Relaxed structures: Fm-3m Ag(100) on P42/mnm MgSb2O6(100)

10 cells of Ag(100) on 2 of MgSb2O6(100), with [021] along [001]; the film is strained by +1.9% and +1.4% in the plane and −2.3% along its normal. The learned potential PET-MAD placed the film on the substrate, for up to three pairs of terminations. DFT then relaxed up to 6 Å on each side of the interface, with the rest of the substrate held and the rest of the film rigid, and the same atoms of each slab alone.

The interface (Ag60Mg16O96Sb32), relaxed in r2SCAN+rVV10:
204
Lattice="0 9.2538 0 -9.3006 0 0 0 0 43.2" pbc="T T F"
O -6.383 2.961 6.506
O -1.733 2.961 6.506
O -6.38 6.292 6.507
O -1.729 6.292 6.507
O -6.156 0 6.636
O -1.505 0 6.636
Mg -6.933 4.627 7.48
Mg -2.282 4.627 7.48
Sb -6.891 1.557 7.614
Sb -2.241 1.557 7.614
Sb -6.89 7.695 7.614
Sb -2.24 7.695 7.614
O -7.99 0 8.34
O -3.34 0 8.34
O -8.031 3.017 8.451
O -3.381 3.017 8.451
O -8.033 6.237 8.45
O -3.382 6.237 8.45
O -5.622 1.556 9.091
O -0.971 1.556 9.091
O -5.605 4.627 9.057
O -0.955 4.627 9.057
O -5.623 7.698 9.092
O -0.973 7.698 9.092
Sb -4.665 3.082 9.942
Sb -0.014 3.082 9.942
Sb -4.665 6.173 9.941
Sb -0.015 6.173 9.941
Mg -9.277 0 9.969
Mg -4.627 0 9.969
O -8.414 4.628 10.819
O -3.764 4.628 10.819
O -8.358 1.589 10.852
O -3.708 1.589 10.852
O -8.358 7.665 10.852
O -3.708 7.665 10.852
O -6.079 0.001 11.407
O -1.429 0.001 11.407
O -6.045 3.043 11.369
O -1.395 3.043 11.369
O -6.044 6.211 11.37
O -1.394 6.211 11.37
Sb -6.975 1.55 12.285
Sb -2.325 1.55 12.285
Mg -6.975 4.627 12.285
Mg -2.325 4.627 12.285
Sb -6.975 7.703 12.285
Sb -2.325 7.703 12.285
O -7.864 0 13.173
O -3.213 0 13.173
O -7.896 3.041 13.206
O -3.246 3.041 13.206
O -7.896 6.212 13.206
O -3.246 6.212 13.206
O -5.571 1.585 13.689
O -0.921 1.585 13.689
O -5.539 4.627 13.722
O -0.888 4.627 13.722
O -5.571 7.668 13.689
O -0.921 7.668 13.689
Mg -4.65 0 14.61
Mg 0 0 14.61
Sb -4.65 3.076 14.61
Sb 0 3.076 14.61
Sb -4.65 6.177 14.61
Sb 0 6.177 14.61
O -8.38 1.585 15.531
O -3.729 1.585 15.531
O -8.412 4.627 15.498
O -3.762 4.627 15.498
O -8.38 7.668 15.531
O -3.729 7.668 15.531
O -6.087 0 16.047
O -1.437 0 16.047
O -6.055 3.041 16.015
O -1.404 3.041 16.015
O -6.055 6.212 16.015
O -1.404 6.212 16.015
Sb -6.975 1.55 16.935
Sb -2.325 1.55 16.935
Mg -6.975 4.627 16.935
Mg -2.325 4.627 16.935
Sb -6.975 7.703 16.935
Sb -2.325 7.703 16.935
O -7.864 0 17.824
O -3.213 0 17.824
O -7.896 3.041 17.856
O -3.246 3.041 17.856
O -7.896 6.212 17.856
O -3.246 6.212 17.856
O -5.571 1.585 18.34
O -0.921 1.585 18.34
O -5.571 7.668 18.34
O -0.921 7.668 18.34
O -5.539 4.627 18.372
O -0.888 4.627 18.372
Mg -4.65 0 19.261
Mg 0 0 19.261
Sb -4.65 3.076 19.261
Sb 0 3.076 19.261
Sb -4.65 6.177 19.261
Sb 0 6.177 19.261
O -3.727 1.576 20.144
O -8.381 1.58 20.154
O -8.414 4.628 20.16
O -3.764 4.627 20.158
O -3.731 7.645 20.207
O -8.377 7.65 20.201
O -1.399 3.052 20.639
O -6.041 3.038 20.66
O -6.054 6.209 20.699
O -1.395 6.205 20.724
O -6.093 9.229 20.68
O -1.444 9.19 20.677
Sb -6.96 1.527 21.521
Sb -2.29 1.515 21.485
Mg -6.97 4.635 21.634
Mg -2.324 4.639 21.65
Sb -6.985 7.693 21.624
Sb -2.361 7.667 21.657
O -7.895 0.036 22.437
O -3.233 0.041 22.421
O -7.905 2.988 22.439
O -3.231 2.985 22.412
O -7.913 6.246 22.629
O -3.312 6.231 22.655
O -0.98 1.583 22.936
O -5.675 1.587 23.024
O -5.645 7.77 23.048
O -5.557 4.542 23.088
O -0.997 7.747 23.082
O -0.967 4.527 23.174
Mg -4.589 0.042 23.826
Mg -0.003 0.063 23.828
Sb -9.248 3.057 23.819
Sb -4.555 3.064 23.785
Sb -9.263 6.34 24.134
Sb -4.746 6.286 24.159
O -3.697 4.404 24.939
O -4.09 1.644 24.993
O -8.146 4.159 24.952
O -3.779 7.877 24.973
O -8.432 8.015 25.029
O -9.143 1.613 25.126
Ag -7.705 2.315 26.74
Ag -2.278 4.17 26.732
Ag -6.041 5.939 26.695
Ag -6.952 8.691 26.655
Ag -1.443 1.377 26.783
Ag -4.17 0.343 26.861
Ag -5.043 3.221 26.862
Ag -8.856 5.079 26.886
Ag -3.132 6.926 26.876
Ag -0.48 7.872 26.877
Ag -6.027 1.315 28.734
Ag -8.771 0.469 28.761
Ag -3.197 2.279 28.795
Ag -0.449 3.196 28.764
Ag -6.919 4.134 28.771
Ag -4.147 5.078 28.803
Ag -1.371 5.973 28.811
Ag -7.846 6.906 28.792
Ag -5.135 7.811 28.767
Ag -2.267 8.791 28.824
Ag -4.162 0.429 30.816
Ag -1.345 1.36 30.843
Ag -7.861 2.289 30.812
Ag -5.08 3.19 30.812
Ag -2.291 4.128 30.845
Ag -8.796 5.048 30.819
Ag -6.009 5.977 30.84
Ag -3.223 6.92 30.827
Ag -0.42 7.838 30.826
Ag -6.942 8.768 30.832
Ag -8.798 0.431 32.876
Ag -6.008 1.356 32.876
Ag -3.218 2.281 32.876
Ag -0.428 3.207 32.876
Ag -6.938 4.132 32.876
Ag -4.148 5.057 32.876
Ag -1.358 5.983 32.876
Ag -7.868 6.908 32.876
Ag -5.078 7.834 32.876
Ag -2.288 8.759 32.876
Ag -4.151 0.429 34.882
Ag -1.361 1.354 34.882
Ag -7.871 2.28 34.882
Ag -5.081 3.205 34.882
Ag -2.291 4.13 34.882
Ag -8.802 5.056 34.882
Ag -6.011 5.981 34.882
Ag -3.221 6.907 34.882
Ag -0.431 7.832 34.882
Ag -6.941 8.757 34.882
Ag -8.803 0.431 36.839
Ag -6.013 1.356 36.839
Ag -3.223 2.281 36.839
Ag -0.433 3.207 36.839
Ag -6.943 4.132 36.839
Ag -4.153 5.058 36.839
Ag -1.363 5.983 36.839
Ag -7.873 6.908 36.839
Ag -5.083 7.834 36.839
Ag -2.293 8.759 36.839

The strained slab of Fm-3m Ag(100) alone (Ag60), relaxed in r2SCAN+rVV10:
60
Lattice="0 9.2538 0 -9.3006 0 0 0 0 23.04" pbc="T T F"
Ag -4.163 0.422 6.56
Ag -1.373 1.347 6.56
Ag -7.883 2.272 6.56
Ag -5.093 3.198 6.56
Ag -2.303 4.123 6.56
Ag -8.813 5.048 6.56
Ag -6.023 5.974 6.56
Ag -3.233 6.899 6.56
Ag -0.443 7.825 6.56
Ag -6.953 8.75 6.56
Ag -8.812 0.42 8.517
Ag -6.021 1.346 8.517
Ag -3.231 2.271 8.517
Ag -0.441 3.196 8.517
Ag -6.951 4.122 8.517
Ag -4.161 5.047 8.517
Ag -1.371 5.973 8.517
Ag -7.881 6.898 8.517
Ag -5.091 7.823 8.517
Ag -2.301 8.749 8.517
Ag -4.16 0.419 10.522
Ag -1.37 1.345 10.522
Ag -7.88 2.27 10.522
Ag -5.09 3.196 10.522
Ag -2.3 4.121 10.522
Ag -8.81 5.046 10.522
Ag -6.02 5.972 10.522
Ag -3.23 6.897 10.522
Ag -0.44 7.822 10.522
Ag -6.95 8.748 10.522
Ag -8.809 0.42 12.518
Ag -6.018 1.345 12.518
Ag -3.228 2.271 12.518
Ag -0.438 3.196 12.518
Ag -6.948 4.122 12.518
Ag -4.158 5.047 12.518
Ag -1.368 5.972 12.518
Ag -7.878 6.898 12.518
Ag -5.088 7.823 12.518
Ag -2.298 8.748 12.518
Ag -4.161 0.418 14.523
Ag -1.371 1.344 14.523
Ag -7.881 2.269 14.523
Ag -5.091 3.195 14.523
Ag -2.301 4.12 14.523
Ag -8.812 5.045 14.523
Ag -6.021 5.971 14.523
Ag -3.231 6.896 14.523
Ag -0.441 7.821 14.523
Ag -6.952 8.747 14.523
Ag -8.813 0.42 16.48
Ag -6.023 1.346 16.48
Ag -3.233 2.271 16.48
Ag -0.443 3.196 16.48
Ag -6.953 4.122 16.48
Ag -4.163 5.047 16.48
Ag -1.373 5.972 16.48
Ag -7.883 6.898 16.48
Ag -5.093 7.823 16.48
Ag -2.303 8.748 16.48
